Computed properties of MgLu3C (Pm-3m)

MgLu3C was built from MgY3C (Pm-3m; itself a constructed crystal) by replacing Y by Lu.

Structure relaxed by r2SCAN in the program VASP. Relaxed separately: PBEsol (VASP).

Computing times, on virtual CPUs of a shared AMD EPYC server
Method | k-points | One run
r2SCAN (VASP) | 7×7×7 | 3.3 min on 1 CPU
PBEsol (VASP) | 7×7×7 | 73 s on 1 CPU
r2SCAN-L (VASP) | 7×7×7 | 1.9 min on 2 CPUs
LAK (VASP) | 7×7×7 | 3.4 min on 2 CPUs
HSE06 (VASP) | 8×8×8 | 46 min on 16 CPUs
One run is the wall time to compute the 5-atom cell from scratch, at fixed geometry with those k-points, plus any analysis of its bands, orbitals and charges, which differs between methods. HSE06 (VASP) takes its exact exchange from every second k-point along each axis.

r2SCAN: This metal's shear constants change too much with the k-mesh or smearing to give. The formation energy's elemental references include diamond-cubic C. The thermal expansion is from quasi-harmonic theory to first order, for the perfect crystal. Against 74 measured crystals, r2SCAN's mean coefficient was typically 10% off, and one time in ten 30% or more. PBEsol's was no worse, at 9% and 21%. The phonons were computed in supercells, with k-meshes of their own and a smearing of 0.3 eV. The learned potential's expansion is only a rough guide: typically 10% off PBEsol's, and at times a third or more. A metal's electrons add a small part, which the learned potential leaves out. The heat capacity is that of harmonic phonons and any free electrons at the static lattice, with the work of expansion. Against 65 measured crystals, the heat capacity in r2SCAN or PBEsol was typically 1.5% off, and one time in ten 5% or more.

The crystal is cubic (Pm-3m). Its primitive cell in POSCAR format:
MgLu3C
1.0
4.8357 0 0
0 4.8357 0
0 0 4.8357
C Mg Lu
1 1 3
Direct
0.5 0.5 0.5
0 0 0
0 0.5 0.5
0.5 0 0.5
0.5 0.5 0

Property | Method and value
Formation energy (eV/atom) | r2SCAN gives −0.342, PBEsol gives −0.229
Volume per atom (Å³) | r2SCAN gives 22.62, PBEsol gives 21.96
Mean linear thermal expansion coefficient at 300 K (10⁻⁶/K) | r2SCAN gives 7.52, PBEsol gives 8.12
Heat capacity at constant pressure at 300 K (J/(K·mol of atoms)) | r2SCAN gives 23.7, PBEsol gives 23.9

It has no band gap in r2SCAN, and the states at the Fermi level are mainly Lu d. It has none in HSE06 either.

At 0 K, r2SCAN finds no imaginary vibration at the zone centre.